Relaxed structures from a DFT study of the reaction Bi (adatom) + Ge (top layer) → Bi (top layer) + Ge (adatom) (incorporation of an adatom) on clean Si(001)-2×1, with its top layer of Ge

They can include metastable forms, forms that only their symmetry keeps from distorting, and reference structures, such as a clean host or a free molecule. Many lattices were held, and may come from another functional. Learned potentials proposed many of the starting structures, and made any amorphous part.

A slab (1 Bi, 16 Ge, 32 H and 96 Si atoms, net moment 1 μB), relaxed in r2SCAN+rVV10 with the first 64 atoms held:
145
Lattice="15.3748 0 0 0 15.3748 0 0 0 25" pbc="T T F"
H 1.922 0.789 6
H 5.766 0.789 6
H 9.609 0.789 6
H 13.453 0.789 6
H 1.922 3.055 6
H 5.766 3.055 6
H 9.609 3.055 6
H 13.453 3.055 6
H 1.922 4.633 6
H 5.766 4.633 6
H 9.609 4.633 6
H 13.453 4.633 6
H 1.922 6.899 6
H 5.766 6.899 6
H 9.609 6.899 6
H 13.453 6.899 6
H 1.922 8.476 6
H 5.766 8.476 6
H 9.609 8.476 6
H 13.453 8.476 6
H 1.922 10.742 6
H 5.766 10.742 6
H 9.609 10.742 6
H 13.453 10.742 6
H 1.922 12.32 6
H 5.766 12.32 6
H 9.609 12.32 6
H 13.453 12.32 6
H 1.922 14.586 6
H 5.766 14.586 6
H 9.609 14.586 6
H 13.453 14.586 6
Si 1.922 1.922 6.968
Si 5.766 1.922 6.968
Si 9.609 1.922 6.968
Si 13.453 1.922 6.968
Si 1.922 5.766 6.968
Si 5.766 5.766 6.968
Si 9.609 5.766 6.968
Si 13.453 5.766 6.968
Si 1.922 9.609 6.968
Si 5.766 9.609 6.968
Si 9.609 9.609 6.968
Si 13.453 9.609 6.968
Si 1.922 13.453 6.968
Si 5.766 13.453 6.968
Si 9.609 13.453 6.968
Si 13.453 13.453 6.968
Si 0 1.922 8.327
Si 3.844 1.922 8.327
Si 7.687 1.922 8.327
Si 11.531 1.922 8.327
Si 0 5.766 8.327
Si 3.844 5.766 8.327
Si 7.687 5.766 8.327
Si 11.531 5.766 8.327
Si 0 9.609 8.327
Si 3.844 9.609 8.327
Si 7.687 9.609 8.327
Si 11.531 9.609 8.327
Si 0 13.453 8.327
Si 3.844 13.453 8.327
Si 7.687 13.453 8.327
Si 11.531 13.453 8.327
Si 3.884 0.004 9.67
Si 7.668 0.001 9.675
Si 11.574 0.001 9.674
Si 15.373 0.01 9.662
Si 3.861 3.845 9.683
Si 7.652 3.84 9.698
Si 11.539 3.838 9.691
Si 15.322 3.844 9.684
Si 3.895 7.686 9.683
Si 7.682 7.688 9.695
Si 11.573 7.69 9.694
Si 15.35 7.691 9.693
Si 3.856 11.527 9.675
Si 7.648 11.529 9.686
Si 11.543 11.531 9.679
Si 15.337 11.524 9.667
Si 1.941 0.004 10.954
Si 1.9 3.85 10.958
Si 9.598 3.85 11.005
Si 1.944 7.688 10.959
Si 9.635 7.685 10.998
Si 1.901 11.525 10.954
Si 9.595 11.481 10.978
Si 9.624 15.364 10.957
Si 5.774 0.014 11.092
Si 13.489 0.032 11.07
Si 5.746 3.858 11.118
Si 13.424 3.858 11.119
Si 5.787 7.675 11.119
Si 13.463 7.703 11.136
Si 5.739 11.511 11.098
Si 13.444 11.508 11.08
Si 1.923 1.925 12.287
Si 9.629 1.883 12.323
Si 1.924 5.768 12.298
Si 9.601 5.77 12.348
Si 1.918 9.61 12.298
Si 9.573 13.428 12.266
Si 1.904 13.452 12.276
Si 9.641 9.597 12.359
Si 5.684 13.454 12.447
Si 13.508 13.467 12.386
Si 5.749 1.926 12.496
Si 13.472 1.927 12.506
Si 5.792 5.763 12.539
Si 13.437 5.773 12.522
Si 5.76 9.602 12.508
Si 13.418 9.631 12.541
Si 11.509 13.513 13.579
Si 7.67 13.393 13.69
Si 3.763 1.798 13.783
Si 11.491 1.877 13.811
Si 0.081 2.065 13.784
Si 7.738 2.077 13.78
Si 0.069 5.649 13.78
Si 7.793 5.692 13.814
Si 3.779 5.898 13.785
Si 11.461 5.969 13.826
Si 3.769 9.475 13.788
Si 7.764 9.554 13.761
Si 0.06 9.743 13.778
Si 0.053 13.333 13.759
Si 3.734 13.579 13.772
Si 11.44 9.549 13.873
Ge 0.918 0.003 14.583
Ge 8.488 0.016 14.585
Ge 2.907 3.853 14.595
Ge 10.572 3.929 14.63
Ge 0.928 7.697 14.599
Ge 2.892 11.523 14.59
Ge 8.348 11.525 14.966
Ge 10.844 11.589 15.073
Ge 10.903 15.328 15.177
Ge 0.523 3.858 15.397
Ge 8.184 3.854 15.373
Ge 3.317 7.685 15.401
Ge 0.496 11.546 15.38
Ge 3.306 15.373 15.39
Ge 11.136 7.731 15.478
Bi 8.229 7.661 15.577
Ge 12.311 13.365 15.961

A slab (1 Bi, 16 Ge, 32 H and 96 Si atoms, net moment 1 μB), relaxed in r2SCAN+rVV10 with the first 64 atoms held:
145
Lattice="15.3748 0 0 0 15.3748 0 0 0 25" pbc="T T F"
H 1.922 0.789 6
H 5.766 0.789 6
H 9.609 0.789 6
H 13.453 0.789 6
H 1.922 3.055 6
H 5.766 3.055 6
H 9.609 3.055 6
H 13.453 3.055 6
H 1.922 4.633 6
H 5.766 4.633 6
H 9.609 4.633 6
H 13.453 4.633 6
H 1.922 6.899 6
H 5.766 6.899 6
H 9.609 6.899 6
H 13.453 6.899 6
H 1.922 8.476 6
H 5.766 8.476 6
H 9.609 8.476 6
H 13.453 8.476 6
H 1.922 10.742 6
H 5.766 10.742 6
H 9.609 10.742 6
H 13.453 10.742 6
H 1.922 12.32 6
H 5.766 12.32 6
H 9.609 12.32 6
H 13.453 12.32 6
H 1.922 14.586 6
H 5.766 14.586 6
H 9.609 14.586 6
H 13.453 14.586 6
Si 1.922 1.922 6.968
Si 5.766 1.922 6.968
Si 9.609 1.922 6.968
Si 13.453 1.922 6.968
Si 1.922 5.766 6.968
Si 5.766 5.766 6.968
Si 9.609 5.766 6.968
Si 13.453 5.766 6.968
Si 1.922 9.609 6.968
Si 5.766 9.609 6.968
Si 9.609 9.609 6.968
Si 13.453 9.609 6.968
Si 1.922 13.453 6.968
Si 5.766 13.453 6.968
Si 9.609 13.453 6.968
Si 13.453 13.453 6.968
Si 0 1.922 8.327
Si 3.844 1.922 8.327
Si 7.687 1.922 8.327
Si 11.531 1.922 8.327
Si 0 5.766 8.327
Si 3.844 5.766 8.327
Si 7.687 5.766 8.327
Si 11.531 5.766 8.327
Si 0 9.609 8.327
Si 3.844 9.609 8.327
Si 7.687 9.609 8.327
Si 11.531 9.609 8.327
Si 0 13.453 8.327
Si 3.844 13.453 8.327
Si 7.687 13.453 8.327
Si 11.531 13.453 8.327
Si 3.886 0.001 9.676
Si 7.669 -0.001 9.678
Si 11.578 -0.001 9.683
Si 15.355 0 9.682
Si 3.865 3.845 9.687
Si 7.648 3.846 9.692
Si 11.543 3.842 9.685
Si 15.325 3.843 9.683
Si 3.886 7.681 9.672
Si 7.673 7.688 9.685
Si 11.574 7.69 9.688
Si 15.363 7.683 9.674
Si 3.86 11.533 9.679
Si 7.654 11.531 9.686
Si 11.549 11.532 9.679
Si 15.329 11.534 9.678
Si 1.939 0.001 10.957
Si 9.623 0.009 10.957
Si 1.901 3.844 10.959
Si 9.596 3.863 10.982
Si 1.943 7.683 10.955
Si 9.625 7.689 10.98
Si 1.902 11.53 10.956
Si 9.604 11.513 10.974
Si 5.781 0.01 11.102
Si 13.47 0.002 11.119
Si 5.753 3.85 11.126
Si 13.428 3.842 11.114
Si 5.774 7.662 11.096
Si 13.483 7.67 11.099
Si 5.75 11.528 11.104
Si 13.434 11.535 11.106
Si 1.921 1.921 12.292
Si 9.615 1.923 12.302
Si 1.924 5.765 12.296
Si 9.603 5.788 12.329
Si 1.918 9.606 12.286
Si 9.618 9.612 12.326
Si 9.639 13.446 12.282
Si 1.918 13.453 12.289
Si 5.764 1.92 12.512
Si 13.449 1.924 12.513
Si 5.789 5.768 12.536
Si 13.442 5.76 12.512
Si 5.727 9.588 12.46
Si 13.471 9.596 12.464
Si 5.737 13.461 12.486
Si 13.448 13.454 12.513
Si 11.495 9.456 13.733
Si 7.718 9.56 13.697
Si 7.756 13.488 13.723
Si 3.767 1.796 13.784
Si 11.457 1.816 13.799
Si 0.073 2.049 13.783
Si 7.758 2.065 13.789
Si 0.069 5.632 13.779
Si 7.802 5.677 13.799
Si 3.777 5.896 13.785
Si 11.456 5.915 13.808
Si 3.764 9.47 13.775
Si 0.069 9.728 13.767
Si 0.072 13.323 13.782
Si 3.761 13.585 13.787
Si 11.441 13.594 13.787
Ge 8.694 0.079 14.647
Ge 2.908 3.849 14.594
Ge 10.57 3.867 14.598
Ge 0.93 7.681 14.593
Ge 2.909 11.524 14.586
Ge 0.935 15.373 14.595
Ge 11.012 11.496 14.844
Ge 8.206 11.512 14.945
Ge 3.319 0.004 15.401
Ge 11.076 0.01 15.425
Ge 0.525 3.843 15.393
Ge 8.192 3.86 15.377
Ge 3.318 7.686 15.398
Ge 11.169 7.733 15.419
Ge 0.522 11.52 15.384
Bi 8.252 7.715 15.555
Ge 9.665 10.551 16.657
